Relaxed point defects in CuAlCdTe3 (C2221)

Each is one defect in a periodic cell, named by the atoms that it adds and removes. Nearby atoms may have rearranged, and its site needn't be the most stable one. Unless it was free, the lattice is the bulk crystal's, which may come from another functional.

One Cu vacancy (Al12Cd12Cu11Te36), relaxed in r2SCAN+rVV10:
71
Lattice="0 0 -12.2859 9.3219 9.2301 0 18.6439 0 -12.2859" pbc="T T T"
Te 18.72 1.487 -23.079
Te 21.545 4.658 -23.038
Te 25.11 7.734 -23.036
Cu 17.256 0.037 -21.537
Al 20.077 3.075 -21.508
Cd 23.361 6.159 -21.527
Te 15.772 1.487 -19.981
Te 18.641 4.683 -19.954
Te 21.551 7.652 -19.966
Cd 13.964 0 -18.429
Al 17.184 3.076 -18.422
Cu 20.088 6.174 -18.43
Te 18.656 1.496 -16.882
Te 12.229 1.578 -16.892
Te 15.75 4.661 -16.881
Te 21.544 4.682 -16.909
Te 18.638 7.649 -16.886
Te 25.094 7.743 -16.877
Cu 7.87 3.074 -15.356
Cd 23.365 6.148 -15.356
Al 10.796 -0.001 -15.346
Cd 14.039 3.071 -15.331
Al 20.159 3.076 -15.341
Cu 17.188 6.165 -15.342
Cu 26.577 9.193 -15.321
Te 15.788 1.496 -13.822
Te 9.318 1.587 -13.814
Te 12.223 4.573 -13.82
Te 18.644 4.67 -13.827
Te 21.553 7.646 -13.807
Te 15.71 7.657 -13.833
Al 7.822 0 -12.286
Cd 13.98 0 -12.286
Cd 4.562 3.026 -12.339
Cu 10.771 3.085 -12.287
Cu 20.093 6.145 -12.285
Al 7.89 6.157 -12.332
Al 17.212 3.073 -12.239
Cd 13.884 6.204 -12.233
Te 12.231 1.584 -10.765
Te 15.737 4.683 -10.757
Te 18.64 7.644 -10.758
Te 12.108 7.788 -10.806
Te 6.388 1.573 -10.738
Te 9.322 4.56 -10.745
Cd 13.957 9.165 -9.252
Al 10.796 0.001 -9.226
Cu 7.866 3.065 -9.23
Cd 14.043 3.082 -9.216
Al 10.837 6.154 -9.231
Cu 17.192 6.156 -9.216
Te 2.891 1.5 -7.676
Te 9.316 1.581 -7.686
Te 12.222 4.548 -7.663
Te 6.428 4.569 -7.691
Te 9.334 7.734 -7.69
Te 15.736 7.651 -7.691
Cu 1.445 0 -6.143
Al 7.838 0 -6.143
Cd 4.616 3.077 -6.147
Cu 10.766 3.056 -6.142
Al 7.862 6.154 -6.15
Cd 13.938 6.153 -6.139
Te 6.414 1.579 -4.595
Te 9.319 4.547 -4.618
Te 12.213 7.73 -4.61
Al 10.755 6.155 -3.064
Cd 4.636 0.065 -3.034
Te 2.786 1.443 -1.48
Te 6.415 4.547 -1.529
Te 9.398 7.743 -1.493
